Relaxed structures: I-42d AgInS2(101) on F-43m CdSe(110)

3 cells of AgInS2(101) on 4 of CdSe(110), with [13-1] along [1-1-1]; the film is strained by −2.0% and −3.6% in the plane and +3.5% along its normal. The learned potential PET-MAD placed the film on the substrate, for up to three pairs of terminations. DFT then relaxed up to 6 Å on each side of the interface, with the rest of the substrate held and the rest of the film rigid, and the same atoms of each slab alone.

The interface (30 Ag, 44 Cd, 30 In, 60 S and 44 Se atoms), relaxed in r2SCAN+rVV10:
208
Lattice="8.6421 6.1109 0 -8.6421 6.1109 0 0 0 64" pbc="T T F"
Se -2.155 1.693 7.422
Se 2.166 1.693 7.422
Se -2.155 7.804 7.422
Se 2.166 7.804 7.422
Cd 0.005 0.479 8.154
Cd -4.316 6.59 8.154
Cd 0.005 6.59 8.154
Cd 4.326 6.59 8.154
Cd -2.156 3.071 9.647
Cd 2.165 3.071 9.647
Cd -2.156 9.182 9.647
Cd 2.165 9.182 9.647
Se -4.318 4.598 9.816
Se 0.004 4.598 9.816
Se 4.325 4.598 9.816
Se 0.003 10.708 9.816
Se -2.156 1.574 11.884
Se 2.165 1.574 11.884
Se -2.156 7.685 11.884
Se 2.165 7.685 11.884
Cd 0.005 0.041 11.973
Cd -4.316 6.152 11.973
Cd 0.005 6.152 11.973
Cd 4.326 6.152 11.973
Cd -2.16 3.055 14.079
Cd 2.16 3.055 14.079
Se -4.321 4.583 14.079
Se 0 4.583 14.079
Se 4.321 4.583 14.079
Cd -2.16 9.166 14.079
Cd 2.16 9.166 14.079
Se 0 10.694 14.079
Cd 0 0 16.239
Se -2.161 1.528 16.239
Se 2.161 1.528 16.239
Cd -4.321 6.111 16.239
Cd 0 6.111 16.239
Cd 4.321 6.111 16.239
Se -2.16 7.639 16.239
Se 2.16 7.639 16.239
Cd -2.16 3.055 18.4
Cd 2.16 3.055 18.4
Se -4.321 4.583 18.4
Se 0 4.583 18.4
Se 4.321 4.583 18.4
Cd -2.16 9.166 18.4
Cd 2.16 9.166 18.4
Se 0 10.694 18.4
Cd 0 0 20.561
Se -2.16 1.528 20.561
Se 2.16 1.528 20.561
Cd -4.321 6.111 20.561
Cd 0 6.111 20.561
Cd 4.321 6.111 20.561
Se -2.16 7.639 20.561
Se 2.16 7.639 20.561
Cd -2.16 3.055 22.721
Cd 2.16 3.055 22.721
Se -4.321 4.583 22.721
Se 0 4.583 22.721
Se 4.321 4.583 22.721
Cd -2.16 9.166 22.721
Cd 2.16 9.166 22.721
Se 0 10.694 22.721
Cd -4.359 6.209 24.814
Se 2.119 7.549 24.817
Se 6.551 7.558 24.792
Se 2.148 1.639 24.927
Cd -8.545 6.09 24.873
Cd -0.077 6.074 24.924
Cd 4.336 6.111 24.895
Se -2.185 7.688 24.93
Se -4.245 4.265 26.628
Cd -1.958 2.973 26.917
Cd 2.086 9.131 26.915
Se -0.039 10.627 26.968
Cd 2.21 3.222 27.126
Cd -2.317 9.254 27.091
Se -0.016 4.716 27.247
Se 4.292 4.819 27.204
Cd -4.021 5.704 28.711
Se -6.163 7.298 28.772
Se 6.672 7.403 28.95
Cd -8.344 6.007 29.175
Se 2.13 7.773 29.207
Cd -0.251 6.379 29.33
Se -2.54 7.803 29.282
Cd 4.233 6.106 29.641
S 2.575 4.297 30.611
S -0.448 10.352 30.809
S -3.226 4.529 30.889
In -4.826 8.279 31.004
In -2.065 2.415 31.273
In 1.182 8.648 31.481
S -0.222 6.61 31.966
S 5.185 6.614 32.1
S -6.213 6.58 32.175
In 1.227 4.726 32.625
In 6.685 4.733 32.689
In -4.662 4.879 32.864
S -0.362 2.837 32.999
S -3.354 8.862 33.027
S 2.615 8.985 33.401
Ag -1.804 7.112 33.964
Ag 0.97 1.013 34.189
Ag 3.88 6.951 34.282
S 2.437 4.97 34.746
S -0.529 11.252 34.66
S -3.197 5.122 34.808
Ag -1.527 3.147 35.187
Ag 4.208 3.091 35.23
Ag 1.06 9.383 35.338
S -6.157 7.521 36.14
S -0.436 7.484 36.093
S 5.41 7.562 36.153
In -4.712 5.607 36.682
In 1.049 5.607 36.682
In 6.811 5.607 36.682
S -0.393 3.749 37.384
S -3.273 9.86 37.384
S 2.488 9.86 37.384
In 1.051 1.887 38.084
In -1.83 7.998 38.084
In 3.931 7.998 38.084
S -3.325 6.136 38.653
S 2.437 6.136 38.653
S 8.198 6.136 38.653
Ag -1.749 4.294 39.437
Ag 4.012 4.294 39.437
Ag 1.131 10.405 39.437
S -3.372 2.439 40.077
S 2.389 2.439 40.077
S -0.491 8.55 40.077
Ag -4.636 6.696 40.72
Ag 1.126 6.696 40.72
Ag 6.887 6.696 40.72
S -6.2 4.848 41.505
S -0.439 4.848 41.505
S 5.322 4.848 41.505
In 1.05 2.979 42.072
In -1.831 9.09 42.072
In 3.93 9.09 42.072
S -0.393 1.12 42.773
S -3.273 7.231 42.773
S 2.488 7.231 42.773
In -7.592 5.37 43.474
In -1.83 5.37 43.474
In 3.931 5.37 43.474
S -3.325 3.507 44.042
S 2.437 3.507 44.042
S -0.444 9.618 44.042
Ag -1.749 1.666 44.826
Ag -4.63 7.777 44.826
Ag 1.131 7.777 44.826
S -6.253 5.921 45.466
S -0.491 5.921 45.466
S 5.27 5.921 45.466
Ag -4.636 4.067 46.11
Ag 1.126 4.067 46.11
Ag -1.755 10.178 46.11
S -0.439 2.219 46.895
S -3.32 8.33 46.895
S 2.442 8.33 46.895
In -7.593 6.462 47.461
In -1.831 6.462 47.461
In 3.93 6.462 47.461
S -3.273 4.603 48.163
S 2.488 4.603 48.163
S -0.393 10.714 48.163
In -1.83 2.742 48.864
In -4.711 8.853 48.864
In 1.051 8.853 48.864
S -6.205 6.99 49.432
S -0.444 6.99 49.432
S 5.317 6.99 49.432
Ag -4.63 5.148 50.216
Ag 1.131 5.148 50.216
Ag 6.893 5.148 50.216
S -0.491 3.293 50.856
S -3.372 9.404 50.856
S 2.389 9.404 50.856
Ag 1.126 1.439 51.5
Ag -1.755 7.55 51.5
Ag 4.006 7.55 51.5
S -3.342 5.698 52.308
S 2.42 5.698 52.308
S -0.461 11.809 52.308
In -1.873 3.812 52.817
In 3.888 3.812 52.817
In 1.008 9.923 52.817
S 2.509 1.898 53.556
S -0.371 8.009 53.556
S 5.39 8.009 53.556
In -4.651 6.191 54.375
In 1.11 6.191 54.375
In 6.872 6.191 54.375
S -0.314 4.162 54.719
S 5.447 4.162 54.719
S 2.566 10.273 54.719
Ag 0.739 1.897 55.269
Ag -2.141 8.008 55.269
Ag 3.62 8.008 55.269
Ag -2.028 5.237 55.931
Ag 3.733 5.237 55.931
Ag 0.853 11.348 55.931
S -3.753 6.691 56.584
S 2.009 6.691 56.584
S 7.77 6.691 56.584

The strained slab of I-42d AgInS2(101) alone (30 Ag, 30 In and 60 S atoms), relaxed in r2SCAN+rVV10:
120
Lattice="8.6421 6.1109 0 -8.6421 6.1109 0 0 0 40.32" pbc="T T F"
S -3.167 4.219 7.281
S 2.594 4.219 7.28
S -0.286 10.329 7.279
S -6.268 6.435 8.238
S -0.508 6.435 8.237
S 5.256 6.434 8.238
In -2.199 2.406 8.455
In -5.08 8.517 8.455
In 0.682 8.517 8.455
In -4.738 4.726 9.064
In 1.023 4.726 9.063
In -1.857 10.836 9.063
S -0.237 2.705 9.831
S -3.117 8.816 9.83
S 2.644 8.816 9.83
Ag -7.296 6.841 10.489
Ag -1.535 6.84 10.489
Ag 4.227 6.84 10.489
S -3.385 5.179 11.123
S 2.376 5.179 11.123
S -0.504 11.29 11.122
Ag -1.78 3.32 11.72
Ag 3.982 3.32 11.719
Ag 1.101 9.43 11.719
S -6.151 7.532 12.596
S -0.39 7.532 12.597
S 5.372 7.532 12.597
In -4.718 5.608 13.138
In 1.044 5.608 13.138
In 6.805 5.608 13.138
S -0.399 3.749 13.84
S -3.279 9.86 13.84
S 2.482 9.86 13.84
In 1.045 1.888 14.54
In -1.836 7.999 14.54
In 3.925 7.999 14.54
S -3.331 6.136 15.109
S 2.431 6.136 15.109
S 8.192 6.136 15.109
Ag -1.755 4.295 15.893
Ag 4.006 4.295 15.893
Ag 1.125 10.405 15.893
S -3.378 2.439 16.533
S 2.383 2.439 16.533
S -0.497 8.55 16.533
Ag -4.642 6.696 17.176
Ag 1.12 6.696 17.176
Ag 6.881 6.696 17.176
S -6.207 4.848 17.961
S -0.445 4.848 17.961
S 5.316 4.848 17.961
In 1.044 2.98 18.528
In -1.837 9.091 18.528
In 3.924 9.091 18.528
S -0.399 1.121 19.23
S -3.279 7.232 19.23
S 2.482 7.232 19.23
In -1.836 5.37 19.93
In 3.925 5.37 19.93
In 1.045 11.481 19.93
S -3.331 3.508 20.498
S 2.431 3.508 20.498
S -0.45 9.619 20.498
Ag -1.755 1.666 21.282
Ag -4.636 7.777 21.282
Ag 1.125 7.777 21.282
S -6.259 5.922 21.922
S -0.497 5.922 21.922
S 5.264 5.922 21.922
Ag -4.642 4.068 22.566
Ag 1.12 4.068 22.566
Ag -1.761 10.179 22.566
S -0.445 2.22 23.351
S -3.326 8.331 23.351
S 2.436 8.331 23.351
In -7.599 6.462 23.917
In -1.837 6.462 23.917
In 3.924 6.462 23.917
S -3.279 4.604 24.619
S 2.482 4.604 24.619
S -0.399 10.714 24.619
In -1.836 2.742 25.32
In -4.717 8.853 25.32
In 1.045 8.853 25.32
S -6.211 6.99 25.888
S -0.45 6.99 25.888
S 5.311 6.99 25.888
Ag -4.636 5.149 26.672
Ag 1.125 5.149 26.672
Ag 6.887 5.149 26.672
S -0.497 3.293 27.312
S -3.378 9.404 27.312
S 2.383 9.404 27.312
Ag 1.12 1.44 27.956
Ag -1.761 7.55 27.956
Ag 4 7.55 27.956
S -3.348 5.699 28.764
S 2.414 5.699 28.764
S -0.467 11.81 28.764
In -1.879 3.812 29.273
In 3.882 3.812 29.273
In 1.002 9.923 29.273
S 2.503 1.899 30.012
S -0.377 8.01 30.012
S 5.384 8.01 30.012
In -4.657 6.191 30.831
In 1.104 6.191 30.831
In 6.866 6.191 30.831
S -0.321 4.163 31.175
S 5.441 4.163 31.175
S 2.56 10.274 31.175
Ag 0.733 1.898 31.725
Ag -2.147 8.008 31.725
Ag 3.614 8.008 31.725
Ag -2.034 5.237 32.388
Ag 3.727 5.237 32.388
Ag 0.847 11.348 32.388
S -3.759 6.692 33.041
S 2.003 6.692 33.041
S 7.764 6.692 33.041

The interface (30 Ag, 44 Cd, 30 In, 60 S and 44 Se atoms), relaxed in r2SCAN+rVV10:
208
Lattice="8.6421 6.1109 0 -8.6421 6.1109 0 0 0 64" pbc="T T F"
Se -2.155 1.693 7.384
Se 2.166 1.693 7.384
Se -2.155 7.804 7.384
Se 2.166 7.804 7.384
Cd 0.005 0.479 8.116
Cd -4.316 6.59 8.116
Cd 0.005 6.59 8.116
Cd 4.326 6.59 8.116
Cd -2.156 3.071 9.609
Cd 2.165 3.071 9.609
Cd -2.156 9.182 9.609
Cd 2.165 9.182 9.609
Se -4.318 4.598 9.778
Se 0.004 4.598 9.778
Se 4.325 4.598 9.778
Se 0.003 10.708 9.778
Se -2.156 1.574 11.846
Se 2.165 1.574 11.846
Se -2.156 7.685 11.846
Se 2.165 7.685 11.846
Cd 0.005 0.041 11.935
Cd -4.316 6.152 11.935
Cd 0.005 6.152 11.935
Cd 4.326 6.152 11.935
Cd -2.16 3.055 14.041
Cd 2.16 3.055 14.041
Se -4.321 4.583 14.041
Se 0 4.583 14.041
Se 4.321 4.583 14.041
Cd -2.16 9.166 14.041
Cd 2.16 9.166 14.041
Se 0 10.694 14.041
Cd 0 0 16.201
Se -2.161 1.528 16.201
Se 2.161 1.528 16.201
Cd -4.321 6.111 16.201
Cd 0 6.111 16.201
Cd 4.321 6.111 16.201
Se -2.16 7.639 16.201
Se 2.16 7.639 16.201
Cd -2.16 3.055 18.362
Cd 2.16 3.055 18.362
Se -4.321 4.583 18.362
Se 0 4.583 18.362
Se 4.321 4.583 18.362
Cd -2.16 9.166 18.362
Cd 2.16 9.166 18.362
Se 0 10.694 18.362
Cd 0 0 20.522
Se -2.16 1.528 20.522
Se 2.16 1.528 20.522
Cd -4.321 6.111 20.522
Cd 0 6.111 20.522
Cd 4.321 6.111 20.522
Se -2.16 7.639 20.522
Se 2.16 7.639 20.522
Cd -2.16 3.055 22.683
Cd 2.16 3.055 22.683
Se -4.321 4.583 22.683
Se 0 4.583 22.683
Se 4.321 4.583 22.683
Cd -2.16 9.166 22.683
Cd 2.16 9.166 22.683
Se 0 10.694 22.683
Cd 0.021 0.1 24.758
Se -2.179 1.552 24.846
Cd 4.288 6.173 24.782
Se -2.132 7.608 24.82
Se 2.114 7.648 24.834
Se 2.202 1.567 24.864
Cd 0.006 6.032 24.891
Cd -4.31 6.099 24.861
Cd -2.124 9.299 26.842
Se 4.294 4.614 26.906
Cd 2.155 9.264 26.94
Se 0.033 10.805 26.897
Cd -2.237 2.945 27.105
Cd 2.244 2.989 27.117
Se -0.027 4.444 27.053
Se -4.277 4.598 27.05
Cd -0.271 6.401 28.726
Cd 3.989 6.105 29.022
Se 1.956 7.705 29.032
Cd -0.006 12.195 29.119
Cd -4.033 6.186 29.165
Se 6.369 7.434 29.201
Se -6.32 7.556 29.243
Se -2.141 8.125 29.166
Ag -4.306 8.742 30.828
Ag -1.379 2.963 30.988
S -2.542 5.188 31.046
Ag 1.733 9.194 31.063
S 3.769 5.028 31.291
S 0.582 11.301 31.381
Ag -0.918 7.053 31.673
Ag 5.267 7.075 31.756
Ag -6.441 7.13 31.916
S 0.547 2.915 32.568
S -2.35 8.918 32.698
S 3.645 8.872 32.689
In 2.099 4.804 33.044
In -3.65 4.765 33.203
In -0.896 10.817 33.25
S 0.628 6.687 33.653
S -5.143 6.591 33.933
S 6.412 6.642 33.969
In -0.786 2.423 34.598
In 2.1 8.471 34.566
In -3.752 8.503 34.653
S 3.383 4.275 35.111
S -2.226 4.332 35.172
S 0.604 10.317 35.157
Ag -0.606 6.221 35.855
Ag -6.561 6.081 35.989
Ag 4.967 6.071 35.974
S 0.556 1.903 36.583
S -2.324 8.014 36.583
S 3.437 8.014 36.583
Ag -3.588 3.757 37.227
Ag 2.173 3.757 37.227
Ag -0.707 9.868 37.227
S -5.153 5.605 38.012
S 0.608 5.605 38.012
S 6.37 5.605 38.012
In -0.783 1.363 38.578
In -3.664 7.474 38.578
In 2.097 7.474 38.578
S -2.226 3.221 39.28
S 3.536 3.221 39.28
S 0.655 9.332 39.28
In -6.544 5.083 39.98
In -0.782 5.083 39.98
In 4.979 5.083 39.98
S 0.604 0.834 40.549
S -2.277 6.945 40.549
S 3.484 6.945 40.549
Ag -3.582 2.676 41.333
Ag 2.179 2.676 41.333
Ag -0.702 8.787 41.333
S -5.205 4.532 41.973
S 0.556 4.532 41.973
S 6.318 4.532 41.973
Ag -3.588 6.385 42.616
Ag 2.173 6.385 42.616
Ag 7.935 6.385 42.616
S -2.272 2.122 43.401
S -5.153 8.233 43.401
S 0.609 8.233 43.401
In -0.783 3.991 43.968
In 4.978 3.991 43.968
In 2.097 10.102 43.968
S -7.987 5.85 44.669
S -2.226 5.85 44.669
S 3.536 5.85 44.669
In 2.098 1.6 45.37
In -0.783 7.711 45.37
In 4.979 7.711 45.37
S 0.604 3.463 45.938
S -2.277 9.574 45.938
S 3.484 9.574 45.938
Ag -3.582 5.304 46.722
Ag 2.179 5.304 46.722
Ag -0.702 11.415 46.722
S -5.205 7.16 47.362
S 0.556 7.16 47.362
S 6.318 7.16 47.362
Ag -0.707 2.903 48.006
Ag -3.588 9.014 48.006
Ag 2.173 9.014 48.006
S -2.272 4.751 48.791
S 3.489 4.751 48.791
S 0.609 10.861 48.791
In -6.545 6.619 49.357
In -0.784 6.619 49.357
In 4.978 6.619 49.357
S 0.655 2.367 50.059
S -2.226 8.478 50.059
S 3.536 8.478 50.059
In -3.663 4.228 50.76
In 2.098 4.228 50.76
In -0.782 10.339 50.76
S -5.158 6.091 51.328
S 0.604 6.091 51.328
S 6.365 6.091 51.328
Ag -0.771 1.885 52.138
Ag -3.651 7.996 52.138
Ag 2.11 7.996 52.138
S -2.347 3.766 52.779
S 3.415 3.766 52.779
S 0.534 9.877 52.779
Ag -6.29 5.439 53.462
Ag -0.528 5.439 53.462
Ag 5.233 5.439 53.462
S 0.78 1.317 54.049
S -2.1 7.427 54.049
S 3.661 7.427 54.049
In -3.707 3.323 54.832
In 2.055 3.323 54.832
In -0.826 9.434 54.832
In -1.167 1.002 55.442
In -4.047 7.113 55.442
In 1.714 7.113 55.442
S -5.225 5.029 55.688
S 0.536 5.029 55.688
S 6.298 5.029 55.688
S -2.135 2.815 56.615
S 3.627 2.815 56.615
S 0.746 8.926 56.615

The strained slab of I-42d AgInS2(101) alone (30 Ag, 30 In and 60 S atoms), relaxed in r2SCAN+rVV10:
120
Lattice="8.6421 6.1109 0 -8.6421 6.1109 0 0 0 40.32" pbc="T T F"
S -2.719 5.297 7.281
S 3.042 5.297 7.281
S 0.16 11.409 7.28
Ag -1 3.833 7.929
Ag 4.761 3.833 7.927
Ag 1.881 9.948 7.928
Ag -6.86 6.595 8.612
Ag -1.1 6.597 8.614
Ag 4.662 6.598 8.614
S 0.717 2.753 9.133
S -2.166 8.866 9.132
S 3.596 8.866 9.133
In -3.628 4.787 9.482
In 2.133 4.787 9.483
In -0.749 10.898 9.484
S -5.103 6.593 10.337
S 0.66 6.593 10.337
S 6.419 6.593 10.337
In -0.835 2.401 11.042
In -3.716 8.512 11.042
In 2.046 8.512 11.042
S -2.312 4.285 11.544
S 3.45 4.285 11.544
S 0.569 10.396 11.544
Ag -6.516 6.117 12.393
Ag -0.755 6.117 12.393
Ag 5.006 6.117 12.393
S 0.556 1.92 13.008
S -2.325 8.031 13.008
S 3.437 8.031 13.008
Ag -3.588 3.774 13.651
Ag 2.173 3.774 13.651
Ag -0.708 9.885 13.651
S -5.153 5.622 14.436
S 0.608 5.622 14.436
S 6.37 5.622 14.436
In -0.784 1.379 15.003
In -3.665 7.49 15.003
In 2.097 7.49 15.003
S -2.226 3.238 15.705
S 3.535 3.238 15.705
S 0.655 9.349 15.705
In -6.544 5.099 16.405
In -0.783 5.099 16.405
In 4.979 5.099 16.405
S 0.603 0.851 16.973
S -2.277 6.962 16.973
S 3.484 6.962 16.973
Ag -3.583 2.693 17.758
Ag 2.179 2.693 17.758
Ag -0.702 8.804 17.758
S -5.205 4.548 18.398
S 0.556 4.548 18.398
S 6.317 4.548 18.398
Ag -3.588 6.402 19.041
Ag 2.173 6.402 19.041
Ag 7.934 6.402 19.041
S -2.272 2.139 19.826
S -5.153 8.25 19.826
S 0.608 8.25 19.826
In -0.784 4.008 20.392
In 4.978 4.008 20.392
In 2.097 10.119 20.392
S -7.987 5.867 21.094
S -2.226 5.867 21.094
S 3.535 5.867 21.094
In 2.098 1.617 21.795
In -0.783 7.728 21.795
In 4.979 7.728 21.795
S 0.603 3.48 22.363
S -2.277 9.591 22.363
S 3.484 9.591 22.363
Ag -3.583 5.321 23.147
Ag 2.179 5.321 23.147
Ag -0.702 11.432 23.147
S -5.205 7.177 23.787
S 0.556 7.177 23.787
S 6.318 7.177 23.787
Ag -0.708 2.92 24.431
Ag -3.588 9.03 24.431
Ag 2.173 9.03 24.431
S -2.272 4.767 25.216
S 3.489 4.767 25.216
S 0.608 10.878 25.216
In -6.545 6.636 25.782
In -0.784 6.636 25.782
In 4.978 6.636 25.782
S 0.655 2.384 26.484
S -2.226 8.495 26.484
S 3.535 8.495 26.484
In -3.663 4.245 27.184
In 2.098 4.245 27.184
In -0.783 10.356 27.184
S -5.158 6.108 27.753
S 0.603 6.108 27.753
S 6.365 6.108 27.753
Ag -0.771 1.902 28.562
Ag -3.652 8.013 28.562
Ag 2.11 8.013 28.562
S -2.347 3.783 29.204
S 3.414 3.783 29.204
S 0.534 9.894 29.204
Ag -6.29 5.455 29.887
Ag -0.529 5.455 29.887
Ag 5.233 5.455 29.887
S 0.78 1.333 30.474
S -2.1 7.444 30.474
S 3.661 7.444 30.474
In -3.707 3.34 31.256
In 2.055 3.34 31.256
In -0.826 9.451 31.256
In -1.167 1.019 31.866
In -4.048 7.13 31.866
In 1.714 7.13 31.866
S -5.225 5.046 32.113
S 0.536 5.046 32.113
S 6.297 5.046 32.113
S -2.135 2.832 33.04
S 3.626 2.832 33.04
S 0.746 8.943 33.04
